Relaxed point defects in Ag2ZnGeS4 (I-4)

Each is one defect in a periodic cell, named by the atoms that it adds and removes. Nearby atoms may have rearranged, and its site needn't be the most stable one. Unless it was free, the lattice is the bulk crystal's, which may come from another functional.

One interstitial Ge atom (Ag12Ge7S24Zn6, charge +3, atomic moments summing to 0.7 μB), loosely relaxed in r2SCAN:
49
Lattice="-8.6163 2.8721 -5.2054 -2.8721 8.6163 5.2054 2.8721 8.6163 -5.2054" pbc="T T T"
Ag -5.744 8.617 -7.793
S -7.269 6.997 -6.591
S -4.428 10.369 -6.581
S -7.13 12.746 -6.51
Ge -6.007 5.816 -5.249
Ge -5.776 11.526 -5.244
Ge -5.787 17.223 -5.218
Ag -8.61 20.053 -5.205
Ag -3.022 8.917 -5.138
Ge -2.942 5.858 -4.746
S -4.741 7.272 -4.053
S -1.206 10.109 -3.951
S -4.523 12.858 -3.958
S -7.033 15.864 -3.957
S -7.062 4.406 -3.943
S 1.229 7.11 -3.912
S -6.952 10.121 -3.944
Zn -5.766 14.369 -2.812
Ag -8.599 11.463 -2.661
Ag -2.81 11.575 -2.692
Zn -5.78 2.982 -2.623
Ag -8.639 5.831 -2.567
Zn 0.049 8.676 -2.645
Zn -5.842 8.79 -2.423
Ag -2.291 5.412 -2.228
S -4.111 9.843 -1.363
S -1.379 13.133 -1.359
S -1.553 1.555 -1.261
S -4.207 4.111 -1.333
S -1.442 7.48 -1.309
S -9.977 9.856 -1.295
S -7.217 7.414 -1.229
S -4.321 15.482 -1.181
S -7.176 13.276 -1.117
Ge -2.875 2.861 -0.018
Ag -5.722 5.71 -0.014
Ag -0.035 5.804 -0.024
Ge -2.865 8.591 0.011
Ag 0.001 11.443 -0.005
Ge -2.663 14.314 -0.048
Ag -5.663 10.973 0.177
S -3.959 12.783 1.082
S -1.639 4.247 1.225
S -4.095 7.214 1.259
S -1.635 9.98 1.28
S -7.523 9.963 1.369
Zn -2.79 5.772 2.54
Ag -5.77 8.604 2.49
Zn -2.891 11.276 2.684

One interstitial Ge atom (Ag12Ge7S24Zn6, charge +1, atomic moments summing to 0.7 μB), loosely relaxed in r2SCAN:
49
Lattice="-8.6163 2.8721 -5.2054 -2.8721 8.6163 5.2054 2.8721 8.6163 -5.2054" pbc="T T T"
Ag -5.779 8.638 -7.907
Zn -2.986 11.395 -7.796
Ag -5.813 14.244 -7.812
S -7.038 6.948 -6.452
S -4.397 10.206 -6.454
S -7.158 12.66 -6.446
Ge -5.846 17.135 -5.298
Ge -5.656 5.727 -5.188
Ag -8.533 8.591 -5.194
Ag -2.817 8.616 -5.2
Ge -5.756 11.465 -5.195
Ag -2.985 14.506 -5.13
Ge -0.027 11.45 -4.962
S 1.293 7.283 -3.985
S -4.543 12.878 -3.955
S -7.079 15.77 -4.02
S -6.901 4.391 -3.896
S -4.455 7.094 -3.904
S -6.946 10.101 -3.897
S -1.28 10.089 -3.773
Ge -2.894 2.894 -2.913
Zn -5.779 14.411 -2.681
Zn -5.774 8.544 -2.642
Zn 0.001 8.559 -2.555
Ag -8.609 11.517 -2.62
Ag -2.921 5.723 -2.455
Ag -2.999 11.554 -2.499
S -7.297 7.34 -1.38
S -10.006 9.807 -1.399
S -4.282 15.625 -1.355
S -4.269 9.735 -1.306
S -7.192 13.138 -1.311
S -1.483 13.19 -1.349
S -1.476 7.362 -1.208
S -1.51 1.639 -1.128
S -4.34 4.011 -1.081
Ag -5.306 11.791 -0.384
Ag -0.132 11.437 -0.065
Ge -2.787 14.502 -0.067
Ge -2.877 8.599 0.014
Ag -11.251 11.432 0.063
S -7.5 9.986 1.161
S -1.619 4.267 1.301
S -4.123 7.257 1.275
S -1.699 9.991 1.303
S -3.948 13.103 1.368
Zn -2.896 5.757 2.549
Ag -5.816 8.655 2.524
Zn -2.778 11.484 2.7

S in place of one Ag atom (Ag11Ge6S25Zn6, charge +1), loosely relaxed in r2SCAN:
48
Lattice="-8.6163 2.8721 -5.2054 -2.8721 8.6163 5.2054 2.8721 8.6163 -5.2054" pbc="T T T"
Ag -5.801 8.737 -7.942
S -4.382 10.329 -6.588
S -7.059 7.028 -6.493
S -7.094 12.754 -6.486
Ag -2.906 8.745 -5.257
Ge -5.638 5.783 -5.227
Ag -8.607 8.604 -5.156
Ge -5.731 11.493 -5.236
Ag -8.611 14.36 -5.159
S 2.116 8.748 -5.072
Ge -0.102 11.502 -5.047
S -6.868 4.389 -4.059
S -4.437 7.182 -3.963
S 1.013 7.257 -4.009
S -4.509 12.887 -3.987
S -6.909 10.097 -3.95
S -6.955 15.879 -3.945
S -1.352 10.14 -3.821
Ag -2.97 16.973 -2.786
Zn -5.73 2.893 -2.701
Ag -8.491 5.675 -2.667
Zn -5.772 14.341 -2.7
Ag -2.898 5.759 -2.586
Zn -5.705 8.605 -2.61
Ag -8.53 11.368 -2.48
Ag -3.008 11.548 -2.507
Zn -0.117 8.779 -2.427
S -4.202 4.027 -1.299
S -7.164 7.352 -1.295
S -7.189 13.159 -1.318
S -1.464 13.152 -1.292
S -4.357 15.548 -1.28
S -1.486 7.376 -1.243
S -9.955 9.824 -1.167
S -4.268 9.809 -1.202
S -1.716 1.426 -1.127
Ge -2.95 14.3 -0.137
Ag -5.659 5.738 -0.026
Ge -8.553 8.575 -0.04
Ge -2.87 8.591 0.025
Ag -5.766 11.522 0.027
S -1.627 4.206 1.326
S -4.001 7.172 1.311
S -1.547 9.879 1.305
S -7.359 9.959 1.278
S -4.033 12.98 1.312
Zn -2.486 11.626 2.347
Zn -2.735 5.76 2.673

S in place of one Zn atom (Ag12Ge6S25Zn5, charge +2), loosely relaxed in r2SCAN:
48
Lattice="-8.6163 2.8721 -5.2054 -2.8721 8.6163 5.2054 2.8721 8.6163 -5.2054" pbc="T T T"
Ag -5.637 8.593 -7.765
S -7.068 6.918 -6.519
S -7.15 12.736 -6.472
S -4.326 10.315 -6.435
Ge -5.892 11.377 -5.284
Ge -5.741 5.717 -5.193
Ag 2.837 8.649 -5.192
Ag -2.855 8.688 -5.163
S -7.01 15.908 -4.119
S -4.485 7.085 -3.961
S -6.968 4.351 -3.928
S -7.01 10.043 -3.937
S -1.216 10.119 -3.904
S -4.614 12.87 -3.886
S 1.302 7.127 -3.84
S -5.832 14.127 -2.876
Ag -8.654 11.531 -2.653
Zn -5.719 2.902 -2.626
Ag -8.603 5.734 -2.599
Ag -2.884 5.719 -2.559
Zn -5.708 8.563 -2.645
Zn -0.001 8.606 -2.593
Ag -2.792 11.491 -2.47
Ag -2.875 17.157 -2.547
S -1.517 1.672 -1.29
S -7.213 7.398 -1.299
S -1.482 7.395 -1.283
S -4.264 9.827 -1.311
S -10.01 9.892 -1.309
S -1.52 13.256 -1.309
S -4.293 4.097 -1.229
S -7.23 12.938 -1.162
S -4.22 15.69 -1.105
Ge -8.58 8.691 -0.105
Ge -2.873 2.881 0.007
Ag -0.019 5.657 -0.049
Ag -5.73 5.764 0.023
Ge -2.864 8.618 -0.034
Ag -0.115 11.556 -0.036
Ag -5.679 11.396 0.126
Ge -2.84 14.424 0.077
S -1.673 10.021 1.242
S -1.657 4.236 1.297
S -4.082 7.271 1.266
S -7.401 9.967 1.308
S -4.067 13.005 1.294
Zn -2.849 5.783 2.56
Zn -2.885 11.486 2.604

S in place of one Zn atom (Ag12Ge6S25Zn5, charge +1, atomic moments summing to 0.7 μB), loosely relaxed in r2SCAN:
48
Lattice="-8.6163 2.8721 -5.2054 -2.8721 8.6163 5.2054 2.8721 8.6163 -5.2054" pbc="T T T"
Ag -5.77 11.492 -10.283
Ag -5.555 8.363 -7.803
Zn -2.916 11.452 -7.808
Ag -5.826 14.458 -7.749
S -4.366 10.205 -6.461
S -7.206 12.702 -6.543
S -7.06 6.883 -6.427
Ge -5.877 11.408 -5.343
Ag -8.561 8.572 -5.22
Ge 0.006 11.476 -5.184
Ge -5.763 5.636 -5.081
Ag -2.892 8.628 -5.082
S -4.539 13.016 -4.315
S -6.971 15.667 -4.336
S -4.534 7.088 -3.878
S -6.999 10.157 -3.908
S -1.242 10.151 -3.881
S -7.054 4.37 -3.763
S 1.338 7.04 -3.757
S -5.808 14.291 -3.283
Zn -5.685 8.672 -2.665
Ag -2.876 5.723 -2.558
Zn -0.035 8.566 -2.641
Ag -2.936 11.606 -2.601
Ag -8.623 11.6 -2.49
Ag -2.868 17.154 -2.434
S -7.168 7.454 -1.352
S -4.247 4.011 -1.301
S -1.494 7.398 -1.254
S -4.24 9.885 -1.286
S -1.552 13.27 -1.329
S -1.464 1.65 -1.222
S -10.016 9.862 -1.238
S -7.246 13.004 -1.007
S -4.231 15.658 -1.04
Ag -5.483 5.875 -0.172
Ag -0.321 11.41 -0.215
Ge -8.51 8.692 -0.107
Ge -2.858 8.649 -0.012
Ge -2.841 14.429 0.112
Ag -5.694 11.418 0.173
S -1.681 4.296 1.263
S -4.087 7.322 1.302
S -1.666 9.986 1.321
S -4.035 12.987 1.341
S -7.404 9.917 1.37
Zn -2.863 5.799 2.577
Zn -2.86 11.495 2.66

S in place of one Ge atom (Ag12Ge5S25Zn6, charge +2), loosely relaxed in r2SCAN:
48
Lattice="-8.6163 2.8721 -5.2054 -2.8721 8.6163 5.2054 2.8721 8.6163 -5.2054" pbc="T T T"
Ag -5.666 8.682 -7.76
Ag -5.844 14.294 -7.722
S -7.098 6.969 -6.49
S -4.396 10.324 -6.367
S -7.078 12.597 -6.353
Ge -5.761 5.729 -5.202
Ag -2.777 8.569 -5.175
S -5.767 11.475 -5.202
S -4.513 7.116 -3.956
S 1.24 7.095 -3.957
S -6.903 10.173 -4.004
S -4.61 12.835 -4.03
S -6.997 4.38 -3.903
S -1.192 10.123 -3.894
S -6.979 15.862 -3.939
Zn -0.052 8.508 -2.668
Ag -8.623 11.413 -2.651
Ag -2.938 11.579 -2.681
Zn -5.72 2.945 -2.618
Ag -2.88 5.724 -2.598
Zn -5.661 8.551 -2.56
Zn -5.841 14.372 -2.547
S -1.461 1.662 -1.282
S -7.267 7.421 -1.31
S -1.487 7.381 -1.262
S -9.997 9.835 -1.301
S -4.242 9.86 -1.294
S -7.263 13.092 -1.258
S -1.511 13.145 -1.342
S -4.235 15.538 -1.339
S -4.252 4.079 -1.232
Ge -2.835 2.856 -0.004
Ag -0.012 5.702 -0.005
Ag -5.737 5.788 -0.037
Ge -8.626 8.636 -0.005
Ge -2.866 8.63 -0.016
Ag -11.471 11.48 -0.007
Ag -0.055 11.566 0.042
Ge -2.881 14.329 -0.018
Ag -5.756 11.437 0.063
S -1.64 4.223 1.318
S -4.089 7.26 1.257
S -7.446 9.985 1.33
S -1.635 9.993 1.262
S -4.091 12.969 1.266
Zn -2.878 5.762 2.562
Ag -5.723 8.644 2.611
Zn -2.852 11.503 2.593

S in place of one Ge atom (Ag12Ge5S25Zn6, charge +1, atomic moments summing to 0.7 μB), loosely relaxed in r2SCAN:
48
Lattice="-8.6163 2.8721 -5.2054 -2.8721 8.6163 5.2054 2.8721 8.6163 -5.2054" pbc="T T T"
Ag -5.715 8.525 -7.863
Ag -5.813 14.234 -7.744
S -4.143 9.996 -6.725
S -7.135 6.966 -6.448
S -7.132 12.646 -6.269
Ag -2.729 8.708 -5.253
Ag -2.951 14.36 -5.254
Ag -8.599 2.935 -5.153
Ge -5.749 5.762 -5.159
Ag -8.622 8.6 -5.178
Ge 0.02 11.473 -5.171
S -5.819 11.511 -5.127
S -4.476 7.168 -3.969
S -6.926 15.82 -4.021
S -6.913 4.352 -3.867
S 1.239 7.11 -3.939
S -6.969 10.268 -3.881
S -4.688 12.869 -3.947
S -1.157 10.113 -3.818
Ag -2.956 11.577 -2.717
Zn -5.661 2.774 -2.645
Ag -2.95 5.711 -2.556
Zn -0.042 8.487 -2.613
Zn -5.659 8.591 -2.604
Ag -8.714 11.531 -2.539
Zn -5.818 14.428 -2.523
S -7.255 7.409 -1.393
S -1.496 1.655 -1.269
S -10.032 9.836 -1.26
S -4.214 9.844 -1.315
S -7.269 13.162 -1.263
S -1.54 13.153 -1.343
S -4.225 15.578 -1.294
S -4.271 4.04 -1.219
S -1.499 7.354 -1.241
Ge -8.581 8.628 -0.06
Ge -2.884 8.611 -0.008
Ag -5.675 11.532 -0.042
Ge -2.877 14.351 -0.006
Ag -0.13 11.585 0.072
S -4.108 7.21 1.236
S -7.302 9.99 1.158
S -1.631 4.22 1.339
S -1.699 10.014 1.285
S -4.103 13.003 1.296
Zn -2.876 5.756 2.578
Ag -5.724 8.623 2.593
Zn -2.896 11.512 2.627

Ag in place of one S atom (Ag13Ge6S23Zn6, charge +1), relaxed in r2SCAN:
48
Lattice="-8.6163 2.8721 -5.2054 -2.8721 8.6163 5.2054 2.8721 8.6163 -5.2054" pbc="T T T"
Ag -5.74 8.498 -7.81
Zn -2.568 11.212 -7.551
Ag -6.087 14.631 -7.462
S -4.417 10.314 -6.609
S -7.087 12.618 -6.593
S -7.095 6.919 -6.453
Ag -8.527 8.645 -5.29
Ag -2.914 8.643 -5.287
Ag -8.554 14.326 -5.314
Ge -5.715 11.512 -5.196
Ge -5.863 5.609 -5.057
S -4.549 7.14 -3.996
S -6.926 10.134 -3.952
S -1.206 10.115 -3.973
S -6.939 15.833 -3.959
S 1.192 7.042 -3.88
S -4.522 12.909 -3.947
Ag -7.313 4.122 -3.6
Ag -2.902 5.791 -2.694
Zn -5.69 8.622 -2.653
Zn -0.072 8.567 -2.661
Ag -8.574 11.533 -2.616
Ag -2.868 11.51 -2.616
Zn -5.764 14.362 -2.551
S -1.417 1.737 -1.262
S -4.194 4.118 -1.251
S -1.499 7.388 -1.289
S -7.209 7.45 -1.291
S -4.233 9.837 -1.304
S -9.953 9.883 -1.262
S -1.465 13.167 -1.304
S -4.224 15.58 -1.288
S -7.269 13.172 -1.249
Ag -0.324 16.997 -0.285
Ag -5.707 11.551 -0.107
Ge -2.821 2.9 0.039
Ag -5.725 5.785 0.014
Ge -8.603 8.63 0.022
Ge -2.85 8.64 -0.024
Ge -2.885 14.321 -0.012
S -1.631 4.354 1.241
S -7.312 10.002 1.238
S -1.614 10.012 1.234
S -4.076 7.277 1.267
S -4.089 12.96 1.269
Zn -2.867 5.81 2.603
Zn -2.78 11.535 2.559
Ag -5.667 8.653 2.678

Ag in place of one S atom (Ag13Ge6S23Zn6, charge +3), loosely relaxed in r2SCAN:
48
Lattice="-8.6163 2.8721 -5.2054 -2.8721 8.6163 5.2054 2.8721 8.6163 -5.2054" pbc="T T T"
Ag -5.792 8.561 -7.971
Zn -2.588 10.966 -7.361
Ag -5.938 14.554 -7.392
S -7.203 7.022 -6.556
S -7.039 12.573 -6.604
S -4.436 10.085 -6.454
Ge -5.652 5.975 -5.458
Ag -2.673 8.653 -5.301
Ge -5.725 11.449 -5.188
Ge -5.789 17.253 -5.15
Ge 0.093 11.505 -5.095
Ag -2.824 14.35 -5.103
S -4.492 7.242 -4.025
S -6.965 15.778 -3.973
S 1.126 7.046 -3.889
S -7.011 10.132 -3.95
S -1.168 10.135 -3.887
S -4.503 12.829 -3.946
Ag -6.059 5.506 -2.805
Zn -5.704 14.329 -2.658
Ag -2.929 5.753 -2.649
Zn -0.073 8.549 -2.589
Zn -5.727 8.793 -2.616
Ag -8.663 11.486 -2.635
Ag -2.84 11.506 -2.581
Zn -0.021 14.412 -2.558
Ag -2.88 17.288 -2.498
S -1.57 7.38 -1.285
S -7.165 7.497 -1.253
S -4.239 9.878 -1.274
S -1.459 13.128 -1.257
S -7.286 13.153 -1.329
S -4.247 15.516 -1.302
S -1.435 1.731 -1.243
S -4.242 4.04 -1.235
S -9.989 9.878 -1.232
Ag -0.373 16.983 -0.294
Ag 0.066 11.359 -0.144
Ag -5.747 11.535 -0.062
Ag -0.041 5.798 -0.007
Ge -2.903 8.62 0.006
Ge -2.896 14.272 -0.01
S -7.375 10.04 1.244
S -1.637 10.003 1.22
S -1.613 4.324 1.332
S -4.118 7.283 1.333
S -4.152 12.958 1.269
Zn -2.884 11.458 2.488

Ag in place of one S atom (Ag13Ge6S23Zn6, charge -1), loosely relaxed in r2SCAN:
48
Lattice="-8.6163 2.8721 -5.2054 -2.8721 8.6163 5.2054 2.8721 8.6163 -5.2054" pbc="T T T"
Ag -5.24 11.05 -9.896
Ag -5.663 8.827 -8.027
Zn -3.329 11.161 -8.015
Ag -6.35 14.598 -7.401
S -7.047 7.178 -6.763
S -7.156 12.515 -6.446
S -4.321 10.039 -6.229
Ag -8.497 8.632 -5.325
Ge -5.869 5.988 -5.159
Ge -5.713 11.374 -5.15
Ag -8.591 14.3 -5.24
Ag -2.476 8.551 -5.142
S 1.12 7.195 -4.07
S -4.353 7.308 -4.015
S -4.538 12.89 -4.002
S -6.93 15.849 -4.019
S -7.003 10.114 -3.834
S -1.143 10.217 -3.846
Ag -7.232 4.662 -3.598
Zn -5.653 8.605 -2.661
Zn -0.078 8.546 -2.631
Ag -2.96 11.513 -2.59
Zn -5.79 14.338 -2.633
Ag -3.103 5.71 -2.549
Ag -8.585 11.652 -2.549
S -4.294 3.812 -1.448
S -7.177 7.276 -1.391
S -9.875 9.772 -1.372
S -4.168 15.525 -1.439
S -1.56 7.37 -1.293
S -1.457 13.131 -1.291
S -4.307 9.862 -1.217
S -7.278 13.31 -1.234
S -1.268 1.65 -1.117
Ag -5.577 5.589 -0.181
Ge -2.82 2.862 -0.072
Ge -8.504 8.54 -0.084
Ge -2.891 8.628 -0.004
Ag -5.911 11.553 -0.005
Ge -2.908 14.316 -0.047
S -1.65 4.356 1.162
S -4.133 7.231 1.239
S -4.154 12.991 1.245
S -7.387 9.893 1.291
S -1.698 10.011 1.279
Zn -2.886 5.78 2.565
Zn -2.878 11.585 2.614
Ag -5.581 8.766 2.697

Ag in place of one S atom (Ag13Ge6S23Zn6, charge -3), loosely relaxed in r2SCAN:
48
Lattice="-8.6163 2.8721 -5.2054 -2.8721 8.6163 5.2054 2.8721 8.6163 -5.2054" pbc="T T T"
Ag -5.804 8.849 -8.015
Zn -3.23 11.413 -7.66
Ag -5.853 14.176 -7.558
S -7.24 7.115 -6.943
S -4.391 10.077 -6.196
S -7.236 12.669 -6.15
Ge -6.195 5.552 -5.596
Ag -2.821 14.203 -5.222
Ge -5.801 17.254 -5.177
Ag -2.633 8.501 -5.098
Ge -5.766 11.407 -5.056
Ag -7.833 3.766 -4.443
S -4.752 7.09 -4.211
S 1.837 7.843 -4.053
S -7.063 10.03 -3.86
S -6.998 15.848 -3.935
S -1.087 10.092 -3.818
S -4.516 12.796 -3.836
Ag -6.011 5.254 -2.917
Ag -3.028 5.678 -2.848
Zn -5.768 8.494 -2.685
Zn 0.263 8.595 -2.617
Ag -8.716 11.498 -2.585
Zn 0.069 14.329 -2.566
Zn -5.71 14.419 -2.6
Ag -2.811 11.424 -2.506
S -1.498 7.33 -1.472
S -7.262 13.185 -1.428
S -4.192 15.584 -1.354
S -4.295 9.712 -1.349
S -1.522 13.228 -1.342
S -1.267 1.605 -1.21
S -4.213 3.881 -1.248
S -7.244 7.377 -1.2
S -10.049 9.885 -1.191
Ag 0.014 5.694 -0.145
Ge -2.852 8.519 -0.117
Ag -6.027 11.288 -0.108
Ge -2.708 2.806 0.041
Ag -0.189 11.65 0.04
Ge -2.784 14.501 0.275
S -4.386 12.784 1.009
S -4.041 7.167 1.217
S -1.752 9.951 1.191
S -1.478 4.225 1.355
S -7.557 9.997 1.403
Zn -3.123 11.553 2.405
Ag -5.624 8.677 2.661

Ag in place of one Zn atom (Ag13Ge6S24Zn5, charge -1), relaxed in r2SCAN:
48
Lattice="-8.6163 2.8721 -5.2054 -2.8721 8.6163 5.2054 2.8721 8.6163 -5.2054" pbc="T T T"
Ag -5.728 11.48 -10.384
Ag -5.736 8.514 -7.798
Zn -2.886 11.446 -7.808
Ag -5.819 14.415 -7.742
S -4.344 10.182 -6.516
S -7.105 12.652 -6.473
S -7.137 6.919 -6.434
Ag -8.598 8.634 -5.19
Ge -5.672 11.445 -5.24
Ge -5.821 17.265 -5.242
Ge -5.789 5.67 -5.142
Ag -2.889 8.604 -5.127
S -7.032 15.879 -4.064
S -4.427 12.786 -4.04
S -4.574 7.095 -3.893
S 1.28 7.108 -3.862
S -6.94 10.123 -3.941
S -1.16 10.104 -3.915
S -7.032 4.36 -3.819
Ag -2.875 5.743 -2.609
Zn -5.773 8.62 -2.613
Zn 0.037 8.599 -2.602
Ag -2.869 11.443 -2.616
Ag -8.613 11.537 -2.649
Ag -5.723 14.341 -2.575
Zn -0.037 14.373 -2.61
S -10.023 9.882 -1.356
S -1.457 1.666 -1.274
S -4.238 4.046 -1.3
S -1.491 7.41 -1.287
S -7.263 7.451 -1.284
S -4.269 9.826 -1.286
S -1.53 13.173 -1.306
S -4.171 15.684 -1.167
S -7.32 13.058 -1.148
Ag -5.745 5.763 -0.06
Ag -0.023 11.483 -0.075
Ge -2.855 2.867 -0.008
Ge -2.877 8.625 -0.024
Ge -2.84 14.422 0.019
Ag -5.713 11.482 0.065
S -4.097 7.243 1.236
S -1.669 10.016 1.241
S -1.674 4.281 1.264
S -7.433 9.977 1.265
S -4.047 13.005 1.282
Ag -5.724 8.64 2.596
Zn -2.856 11.504 2.598

Zn in place of one S atom (Ag12Ge6S23Zn7, charge +2), relaxed in r2SCAN:
48
Lattice="-8.6163 2.8721 -5.2054 -2.8721 8.6163 5.2054 2.8721 8.6163 -5.2054" pbc="T T T"
Ag -5.625 8.704 -8.021
Ag -5.98 14.494 -7.512
Zn -2.54 10.973 -7.339
S -7.052 7.112 -6.65
S -7.068 12.578 -6.521
S -4.402 10.179 -6.424
Ag -8.501 8.682 -5.297
Ag -8.554 14.271 -5.292
Ge -5.864 5.795 -5.207
Ag -2.836 8.551 -5.185
Ge -5.703 11.467 -5.121
Ge 0.011 11.533 -5.087
Ag -2.831 14.356 -5.119
Ge -5.679 17.186 -5.134
Zn -8.145 5.107 -4.783
S -6.932 15.79 -3.958
S -4.585 7.105 -3.924
S 1.139 7.077 -3.908
S -6.952 10.113 -3.884
S -1.189 10.112 -3.895
S -4.512 12.878 -3.887
Ag -2.903 5.749 -2.66
Zn -5.717 8.617 -2.596
Zn -0.053 8.559 -2.579
Ag -8.552 11.55 -2.589
Ag -2.885 11.478 -2.551
Zn -5.764 14.342 -2.54
S -7.183 7.38 -1.25
S -1.528 7.365 -1.283
S -1.444 13.136 -1.27
S -4.219 15.577 -1.302
S -1.291 1.809 -1.151
S -4.205 4.05 -1.239
S -4.251 9.812 -1.25
S -9.865 9.852 -1.236
S -7.292 13.19 -1.209
Ag -0.331 16.853 -0.379
Ag -5.778 11.496 -0.063
Ge -2.858 8.609 0.005
Ge -2.891 14.314 -0.029
S -4.137 12.959 1.218
S -1.55 4.317 1.271
S -4.021 7.205 1.312
S -7.284 9.951 1.325
S -1.611 9.974 1.265
Zn -2.725 11.62 2.414
Zn -2.8 5.778 2.698
Ag -5.563 8.609 2.715

Zn in place of one S atom (Ag12Ge6S23Zn7, charge +4), loosely relaxed in r2SCAN:
48
Lattice="-8.6163 2.8721 -5.2054 -2.8721 8.6163 5.2054 2.8721 8.6163 -5.2054" pbc="T T T"
Ag -5.677 8.695 -8.006
Zn -2.576 10.958 -7.354
Ag -6.042 14.569 -7.398
S -7.082 7.042 -6.649
S -7.03 12.533 -6.532
S -4.392 10.088 -6.38
Ge -5.707 5.808 -5.259
Ag -8.549 8.837 -5.32
Ag -8.475 14.258 -5.314
Ag -2.783 8.539 -5.208
Ge -5.701 11.434 -5.115
Ge -0.017 11.49 -5.113
Ag -2.815 14.282 -5.111
Ge -5.656 17.195 -5.102
Zn -8.408 5.968 -5
S -4.53 7.151 -3.967
S 1.138 7.033 -3.866
S -6.929 10.062 -3.872
S -1.185 10.092 -3.888
S -4.487 12.835 -3.886
S -6.923 15.794 -3.91
Ag -2.981 5.683 -2.703
Ag -8.531 11.473 -2.596
Zn -5.675 14.345 -2.581
Zn -0.048 8.549 -2.548
Zn -5.701 8.614 -2.543
Ag -2.864 11.448 -2.55
Ag -2.747 17.156 -2.544
Zn 0.035 14.506 -2.383
S -1.595 7.341 -1.353
S -1.417 13.099 -1.252
S -7.258 13.162 -1.291
S -4.236 4.037 -1.245
S -7.159 7.363 -1.204
S -4.239 9.817 -1.224
S -9.856 9.889 -1.16
S -4.198 15.54 -1.247
S -1.262 1.786 -1.123
Ag -0.346 16.873 -0.307
Ag -5.786 11.5 -0.101
Ge -2.862 8.578 0.009
Ge -2.864 14.249 -0.002
S -1.546 9.92 1.22
S -4.154 12.923 1.238
S -1.575 4.303 1.268
S -4.032 7.175 1.319
S -7.264 9.975 1.334
Zn -2.771 11.48 2.305

Zn in place of one S atom (Ag12Ge6S23Zn7, charge -2), loosely relaxed in r2SCAN:
48
Lattice="-8.6163 2.8721 -5.2054 -2.8721 8.6163 5.2054 2.8721 8.6163 -5.2054" pbc="T T T"
Ag -5.365 11.738 -9.829
Ag -5.612 8.811 -8.089
Zn -3.456 11.262 -8.002
Ag -6.31 14.479 -7.343
S -7.024 7.154 -6.709
S -4.384 10.095 -6.264
S -7.265 12.489 -6.295
Ge -5.705 5.885 -5.295
Ag -2.366 8.733 -5.304
Ag -8.487 8.585 -5.221
Ge -5.763 11.36 -5.07
Ag -8.546 14.463 -5.129
S -4.17 7.266 -4.26
S -6.833 15.953 -4.056
S 1.131 7.2 -4.003
S -4.527 12.857 -3.969
S -1.116 10.232 -3.76
S -6.948 10.011 -3.729
Zn -6.88 4.898 -3.432
Zn -5.566 8.33 -2.773
Zn -5.787 14.406 -2.733
Ag -3.094 5.709 -2.608
Zn -0.098 8.498 -2.548
Ag -8.719 11.475 -2.513
Ag -3.016 11.469 -2.489
S -6.783 6.553 -1.903
S -7.228 13.211 -1.413
S -4.134 15.516 -1.449
S -4.188 3.868 -1.301
S -4.386 9.747 -1.252
S -1.485 13.132 -1.278
S -1.595 7.318 -1.224
S -10.194 10.03 -1.099
S -1.223 1.679 -1.01
Ge -8.351 8.704 -0.318
Ag -5.46 5.597 0.04
Ge -2.938 8.626 0.019
Ge -2.891 14.336 -0.023
Ge -2.76 2.932 0.081
Ag -5.936 11.557 0.081
S -1.695 10.025 1.244
S -4.205 7.339 1.346
S -4.124 12.974 1.261
S -1.652 4.423 1.364
S -7.502 10.097 1.417
Zn -2.832 11.566 2.631
Zn -2.923 5.944 2.708
Ag -5.73 8.954 2.787

Zn in place of one S atom (Ag12Ge6S23Zn7, charge +1, atomic moments summing to 0.7 μB), relaxed in r2SCAN:
48
Lattice="-8.6163 2.8721 -5.2054 -2.8721 8.6163 5.2054 2.8721 8.6163 -5.2054" pbc="T T T"
Ag -5.71 8.612 -7.94
Zn -2.794 11.202 -7.551
Ag -5.948 14.435 -7.576
S -7.102 7.039 -6.569
S -7.128 12.61 -6.48
S -4.419 10.145 -6.402
Ag -8.564 8.64 -5.268
Ge -5.789 5.791 -5.219
Ag -2.762 8.601 -5.189
Ge -5.737 11.461 -5.148
S -4.51 7.18 -3.979
S -4.495 12.872 -3.954
S -6.93 15.831 -3.982
S 1.162 7.09 -3.906
S -6.977 10.116 -3.893
S -1.175 10.134 -3.906
Zn -7.201 4.22 -3.835
Ag -2.93 5.756 -2.659
Zn -5.704 8.627 -2.634
Zn -0.056 8.571 -2.593
Ag -2.879 11.488 -2.575
Ag -8.591 11.561 -2.588
Zn -5.71 14.366 -2.627
S -4.235 4.038 -1.294
S -7.216 7.409 -1.307
S -1.531 7.38 -1.277
S -4.266 9.839 -1.267
S -9.962 9.875 -1.27
S -7.23 13.224 -1.306
S -1.461 13.16 -1.291
S -4.206 15.587 -1.333
S -1.396 1.72 -1.248
Ag -5.769 11.547 -0.081
Ag -0.182 17.088 -0.145
Ge -2.829 2.885 0.032
Ag -5.699 5.745 -0.018
Ge -8.599 8.619 -0.003
Ge -2.877 8.629 -0.005
Ag 0.001 11.455 -0.039
Ge -2.886 14.339 -0.031
S -4.113 12.983 1.239
S -1.604 4.296 1.264
S -4.091 7.248 1.275
S -7.388 10.03 1.259
S -1.657 9.999 1.268
Zn -2.822 11.561 2.543
Zn -2.856 5.784 2.6
Ag -5.675 8.705 2.629
